Relaxed structures: I-42m Cu2CdSnS4(001) on F-43m ZnS(100)

1 cell of Cu2CdSnS4(001) on 2 of ZnS(100), with [100] along [001]; the film is strained by −3.4% and −3.4% in the plane and +4.8% along its normal. The learned potential PET-MAD placed the film on the substrate, for up to three pairs of terminations. DFT then relaxed up to 6 Å on each side of the interface, with the rest of the substrate held and the rest of the film rigid, and the same atoms of each slab alone.

The interface (5 Cd, 10 Cu, 34 S, 5 Sn and 14 Zn atoms), relaxed in r2SCAN+rVV10:
68
Lattice="3.7975 3.7975 0 -3.7975 3.7975 0 0 0 60.48" pbc="T T F"
Zn 1.893 1.901 7.772
S -0.215 1.901 7.972
S 0.205 5.699 7.968
Zn -0.002 0.001 9.359
Zn -0.002 3.801 9.359
S -1.901 3.815 10.711
S 1.896 3.783 10.709
Zn -1.898 1.899 12.049
Zn 1.899 1.901 12.071
S 0 1.899 13.393
S 0 5.696 13.393
Zn 0 0 14.735
Zn 0 3.797 14.735
S -1.899 3.798 16.078
S 1.899 3.797 16.078
Zn -1.899 1.899 17.421
Zn 1.899 1.899 17.421
S 0 1.899 18.763
S 0 5.696 18.763
Zn -3.791 3.798 20.106
Zn 0.006 3.797 20.108
S -1.894 3.787 21.446
S 1.907 3.802 21.447
Zn -1.89 1.895 22.796
Zn -1.891 5.693 22.766
S 0.024 1.861 24.126
S -0.008 5.72 24.123
Zn 0.005 3.793 25.308
Cu 0.007 7.586 25.378
S -1.921 3.765 26.735
S 1.938 3.819 26.73
Sn -1.885 1.895 28.275
Cd -1.881 5.693 28.34
S -0.059 1.893 29.87
S 0.088 5.699 29.872
Cu -3.779 3.797 31.135
Cu 0.02 3.792 31.126
S 1.917 3.738 32.387
S -1.878 3.854 32.385
Cd -1.881 1.899 33.966
Sn -1.883 5.695 33.968
S 0.073 1.895 35.547
S -0.04 5.698 35.545
Cu -3.777 3.794 36.812
Cu 0.019 3.797 36.81
S -1.88 3.738 38.074
S 1.919 3.854 38.072
Sn -1.883 1.898 39.654
Cd -1.881 5.696 39.652
S -0.04 1.9 41.231
S 0.073 5.692 41.234
Cu -3.779 3.797 42.497
Cu 0.021 3.794 42.499
S 1.917 3.738 43.76
S -1.878 3.854 43.758
Cd -1.881 1.899 45.339
Sn -1.883 5.695 45.341
S 0.073 1.895 46.921
S -0.04 5.698 46.918
Cu -3.782 3.794 48.185
Cu 0.013 3.798 48.195
S -1.889 3.745 49.432
S 1.919 3.845 49.43
Sn -1.889 1.895 51.013
Cd -1.887 5.696 51.05
S -0.074 2.1 52.606
S 0.097 5.483 52.608
Cu -3.785 3.793 52.708

The strained slab of I-42m Cu2CdSnS4(001) alone (5 Cd, 10 Cu, 20 S and 5 Sn atoms), relaxed in r2SCAN+rVV10:
40
Lattice="3.7975 3.7975 0 -3.7975 3.7975 0 0 0 40.32" pbc="T T F"
Cu -3.782 3.792 7.094
S -1.673 3.707 7.197
S 1.705 3.877 7.198
Sn -1.881 1.894 8.808
Cd -1.881 5.691 8.771
S -0.03 1.89 10.379
S 0.066 5.699 10.379
Cu -3.778 3.794 11.64
Cu 0.02 3.794 11.629
S 1.917 3.738 12.894
S -1.878 3.854 12.892
Cd -1.881 1.899 14.473
Sn -1.883 5.695 14.475
S 0.073 1.895 16.055
S -0.04 5.698 16.052
Cu -3.777 3.794 17.319
Cu 0.019 3.797 17.317
S -1.88 3.738 18.581
S 1.919 3.854 18.579
Sn -1.883 1.898 20.162
Cd -1.881 5.696 20.16
S -0.04 1.9 21.739
S 0.073 5.692 21.741
Cu -3.779 3.797 23.004
Cu 0.021 3.794 23.006
S 1.917 3.738 24.267
S -1.878 3.854 24.265
Cd -1.881 1.899 25.846
Sn -1.883 5.695 25.848
S 0.073 1.895 27.428
S -0.04 5.698 27.425
Cu -3.782 3.794 28.692
Cu 0.013 3.798 28.703
S -1.889 3.745 29.94
S 1.919 3.845 29.937
Sn -1.889 1.895 31.52
Cd -1.887 5.696 31.558
S -0.074 2.1 33.113
S 0.097 5.483 33.115
Cu -3.785 3.793 33.215

The interface (5 Cd, 10 Cu, 34 S, 5 Sn and 14 Zn atoms), relaxed in r2SCAN+rVV10:
68
Lattice="3.7975 3.7975 0 -3.7975 3.7975 0 0 0 61.44" pbc="T T F"
S -0.004 1.899 6.948
Zn -0.004 0.452 8.557
Zn -0.002 3.349 8.555
S -1.901 3.801 9.819
S 1.893 3.801 9.82
Zn -1.876 5.699 11.173
Zn 1.87 5.699 11.175
S -0.003 1.899 12.501
S -0.003 5.697 12.53
Zn 0 0 13.856
Zn 0 3.797 13.856
S -1.899 3.798 15.198
S 1.899 3.797 15.198
Zn -1.899 1.899 16.541
Zn 1.899 1.899 16.541
S 0 1.899 17.884
S 0 5.696 17.884
Zn 0 0 19.226
Zn 0 3.797 19.226
S -1.898 3.802 20.58
S 1.899 3.791 20.561
Zn 1.902 1.921 21.924
Zn 1.897 5.676 21.899
S -0.009 1.87 23.266
S 0.011 5.669 23.274
Zn -3.38 3.749 24.542
Zn -0.416 3.739 24.539
S -1.895 4.011 26.121
Cu -2.027 2.529 27.891
S 0.019 2.133 28.489
S -0.322 6.106 28.48
Cd -0.182 4.125 30.022
Sn -0.177 0.324 30.074
S -2.121 4.11 31.643
S 1.763 4.131 31.632
Cu -2.072 2.219 32.899
Cu 1.725 2.223 32.878
S -0.173 2.283 34.148
S -0.175 5.965 34.15
Cd -0.176 0.328 35.729
Sn -0.178 4.125 35.731
S -2.019 4.122 37.31
S 1.666 4.127 37.308
Cu -2.072 2.224 38.575
Cu 1.724 2.226 38.573
S -0.175 2.167 39.837
S -0.173 6.081 39.835
Sn -0.178 0.327 41.418
Cd -0.176 4.125 41.415
S -2.132 4.127 42.994
S 1.779 4.122 42.997
Cu -2.073 2.226 44.26
Cu 1.726 2.224 44.262
S -0.173 2.283 45.521
S -0.175 5.965 45.523
Cd -0.176 0.328 47.102
Sn -0.178 4.125 47.104
S -2.019 4.122 48.684
S 1.666 4.127 48.681
Cu -2.077 2.224 49.948
Cu 1.718 2.227 49.958
S -0.184 2.174 51.195
S -0.173 6.071 51.193
Sn -0.184 0.325 52.776
Cd -0.182 4.125 52.813
S 1.802 3.912 54.371
S -2.166 4.326 54.369
Cu -2.08 2.222 54.471
